Relaxed structures: P63/mmc C(0001) on R-3m KNdS2(10-14)

14 cells of C(0001) on 2 of KNdS2(10-14), with [1-100] along [1-210]; the film is strained by +1.6% and −1.9% in the plane and +0.2% along its normal. The learned potential PET-MAD placed the film on the substrate, for up to three pairs of terminations. DFT then relaxed up to 6 Å on each side of the interface, with the rest of the substrate held and the rest of the film rigid, and the same atoms of each slab alone.

The interface (C112K12Nd12S24), relaxed in r2SCAN+rVV10:
160
Lattice="4.1721 0 0 0 17.4747 0 0 0 43.2" pbc="T T F"
S 0.002 1.05 6.826
S 0.002 9.787 6.826
K 2.09 7.376 6.884
K 2.09 16.113 6.884
Nd 2.086 2.894 7.084
S 0.001 4.919 7.124
Nd 2.086 11.632 7.084
S 0.001 13.656 7.124
S 2.085 3.065 9.894
S 2.085 11.803 9.894
K 4.171 0.676 10.008
Nd 4.17 5.086 9.994
K 4.171 9.413 10.008
Nd 4.17 13.823 9.994
S 2.082 7.044 10.153
S 2.082 15.781 10.153
S 0 5.183 12.928
S 0 13.92 12.928
K 2.086 2.761 13.085
Nd 2.086 7.129 13.085
K 2.086 11.498 13.085
Nd 2.086 15.867 13.085
S 0 0.339 13.242
S 0 9.076 13.242
S 2.086 7.175 15.942
S 2.086 15.912 15.942
Nd 0 0.384 16.099
K 0 4.753 16.099
Nd 0 9.122 16.099
K 0 13.49 16.099
S 2.086 2.331 16.257
S 2.086 11.068 16.257
S 0.001 0.411 18.966
S 0.001 9.146 18.97
Nd 2.087 2.328 19.136
K 2.087 6.749 19.1
Nd 2.088 11.06 19.136
K 2.088 15.488 19.09
S 0.002 4.307 19.223
S 0.002 13.041 19.214
Nd 0.003 13.208 21.941
S 2.089 2.476 21.975
Nd 0.002 4.462 21.955
S 2.089 11.221 21.977
K 0.003 0.007 22.23
S 2.088 6.289 22.211
S 2.09 15.033 22.197
K 4.17 8.752 22.26
C 0.57 0.195 25.571
C 3.343 0.194 25.571
C 1.259 1.443 25.562
C 2.655 1.442 25.562
C 0.568 2.69 25.561
C 3.343 2.691 25.559
C 1.258 3.938 25.559
C 2.655 3.941 25.561
C 0.571 5.189 25.574
C 3.344 5.191 25.574
C 1.258 6.439 25.589
C 2.653 6.439 25.589
C 0.569 7.686 25.581
C 3.343 7.686 25.58
C 1.258 8.934 25.564
C 2.656 8.936 25.563
C 0.57 10.184 25.562
C 3.345 10.184 25.564
C 1.262 11.43 25.568
C 2.655 11.431 25.567
C 0.571 12.678 25.568
C 3.345 12.679 25.569
C 1.26 13.926 25.581
C 2.656 13.927 25.583
C 0.568 15.172 25.59
C 3.345 15.174 25.59
C 1.258 16.42 25.582
C 2.654 16.421 25.581
C 0.753 0.19 28.945
C 2.15 0.192 28.943
C 0.062 1.438 28.94
C 2.837 1.442 28.944
C 0.751 2.687 28.943
C 2.148 2.691 28.94
C 0.064 3.936 28.941
C 2.838 3.938 28.942
C 0.752 5.185 28.943
C 2.15 5.187 28.944
C 0.064 6.434 28.944
C 2.838 6.436 28.942
C 0.754 7.681 28.941
C 2.151 7.685 28.944
C 0.064 8.929 28.943
C 2.84 8.933 28.939
C 0.752 10.177 28.939
C 2.149 10.18 28.942
C 0.062 11.425 28.941
C 2.838 11.428 28.941
C 0.752 12.673 28.942
C 2.149 12.675 28.943
C 0.062 13.92 28.944
C 2.838 13.923 28.944
C 0.752 15.168 28.945
C 2.149 15.171 28.946
C 0.064 16.416 28.945
C 2.839 16.419 28.945
C 0.541 0.191 32.306
C 3.316 0.191 32.306
C 1.23 1.439 32.306
C 2.627 1.439 32.306
C 0.541 2.687 32.306
C 3.316 2.687 32.306
C 1.23 3.935 32.306
C 2.627 3.935 32.306
C 0.541 5.183 32.306
C 3.316 5.184 32.306
C 1.23 6.432 32.306
C 2.627 6.432 32.306
C 0.541 7.68 32.306
C 3.316 7.68 32.306
C 1.23 8.928 32.306
C 2.627 8.928 32.306
C 0.541 10.176 32.306
C 3.316 10.176 32.306
C 1.23 11.424 32.306
C 2.627 11.424 32.306
C 0.541 12.673 32.306
C 3.316 12.673 32.306
C 1.23 13.921 32.306
C 2.627 13.921 32.306
C 0.541 15.169 32.306
C 3.316 15.169 32.306
C 1.23 16.417 32.306
C 2.627 16.417 32.306
C 0.568 0.18 35.822
C 1.966 0.18 35.822
C 2.654 1.428 35.822
C 4.052 1.428 35.822
C 0.568 2.676 35.822
C 1.966 2.676 35.822
C 2.654 3.924 35.822
C 4.052 3.924 35.822
C 0.568 5.173 35.822
C 1.966 5.172 35.822
C 2.654 6.421 35.822
C 4.052 6.421 35.822
C 0.568 7.669 35.822
C 1.966 7.669 35.822
C 2.654 8.917 35.822
C 4.052 8.917 35.822
C 0.568 10.165 35.822
C 1.966 10.165 35.822
C 2.654 11.413 35.822
C 4.052 11.413 35.822
C 0.568 12.662 35.822
C 1.966 12.662 35.822
C 2.654 13.91 35.822
C 4.052 13.91 35.822
C 0.568 15.158 35.822
C 1.966 15.158 35.822
C 2.654 16.406 35.822
C 4.052 16.406 35.822

The strained slab of P63/mmc C(0001) alone (C112), relaxed in r2SCAN+rVV10:
112
Lattice="4.1721 0 0 0 17.4747 0 0 0 24" pbc="T T F"
C 0.641 0.222 6.763
C 3.416 0.222 6.763
C 1.329 1.47 6.763
C 2.726 1.47 6.763
C 0.64 2.718 6.763
C 3.415 2.718 6.763
C 1.329 3.966 6.763
C 2.726 3.966 6.763
C 0.64 5.215 6.763
C 3.415 5.215 6.763
C 1.33 6.463 6.763
C 2.727 6.463 6.763
C 0.641 7.711 6.763
C 3.416 7.711 6.763
C 1.33 8.959 6.763
C 2.727 8.959 6.763
C 0.641 10.207 6.763
C 3.416 10.207 6.763
C 1.33 11.456 6.763
C 2.727 11.455 6.763
C 0.641 12.704 6.763
C 3.416 12.704 6.763
C 1.329 13.952 6.763
C 2.727 13.952 6.763
C 0.64 15.2 6.763
C 3.415 15.2 6.763
C 1.33 16.448 6.763
C 2.727 16.448 6.763
C 0.688 0.239 10.265
C 2.086 0.238 10.266
C 2.774 1.487 10.265
C 4.171 1.487 10.266
C 0.689 2.735 10.265
C 2.086 2.735 10.266
C 0 3.983 10.266
C 2.775 3.983 10.265
C 0.689 5.231 10.265
C 2.086 5.231 10.266
C 0 6.479 10.266
C 2.775 6.48 10.265
C 0.688 7.728 10.265
C 2.085 7.728 10.266
C 2.775 8.976 10.265
C 4.172 8.976 10.266
C 0.689 10.224 10.265
C 2.086 10.224 10.266
C 0 11.472 10.266
C 2.775 11.472 10.265
C 0.689 12.721 10.265
C 2.086 12.72 10.266
C 0 13.969 10.266
C 2.775 13.969 10.265
C 0.689 15.217 10.265
C 2.086 15.217 10.266
C 0 16.465 10.266
C 2.775 16.465 10.265
C 0.643 0.234 13.72
C 3.418 0.234 13.72
C 1.332 1.482 13.72
C 2.729 1.482 13.72
C 0.643 2.73 13.72
C 3.418 2.73 13.72
C 1.332 3.978 13.72
C 2.729 3.978 13.72
C 0.643 5.226 13.72
C 3.418 5.226 13.72
C 1.332 6.475 13.72
C 2.729 6.474 13.72
C 0.643 7.723 13.72
C 3.418 7.723 13.72
C 1.332 8.971 13.72
C 2.729 8.971 13.72
C 0.643 10.219 13.72
C 3.418 10.219 13.72
C 1.332 11.467 13.72
C 2.729 11.467 13.72
C 0.643 12.715 13.72
C 3.418 12.715 13.72
C 1.332 13.964 13.72
C 2.729 13.964 13.72
C 0.643 15.212 13.72
C 3.418 15.212 13.72
C 1.332 16.46 13.72
C 2.729 16.46 13.72
C 0.671 0.223 17.237
C 2.068 0.223 17.237
C 2.757 1.471 17.237
C 4.154 1.471 17.237
C 0.671 2.719 17.237
C 2.068 2.719 17.237
C 2.757 3.967 17.237
C 4.154 3.967 17.237
C 0.671 5.215 17.237
C 2.068 5.215 17.237
C 2.757 6.464 17.237
C 4.154 6.463 17.237
C 0.671 7.712 17.237
C 2.068 7.712 17.237
C 2.757 8.96 17.237
C 4.154 8.96 17.237
C 0.671 10.208 17.237
C 2.068 10.208 17.237
C 2.757 11.456 17.237
C 4.154 11.456 17.237
C 0.671 12.704 17.237
C 2.068 12.704 17.237
C 2.757 13.953 17.237
C 4.154 13.953 17.237
C 0.671 15.201 17.237
C 2.068 15.201 17.237
C 2.757 16.449 17.237
C 4.154 16.449 17.237
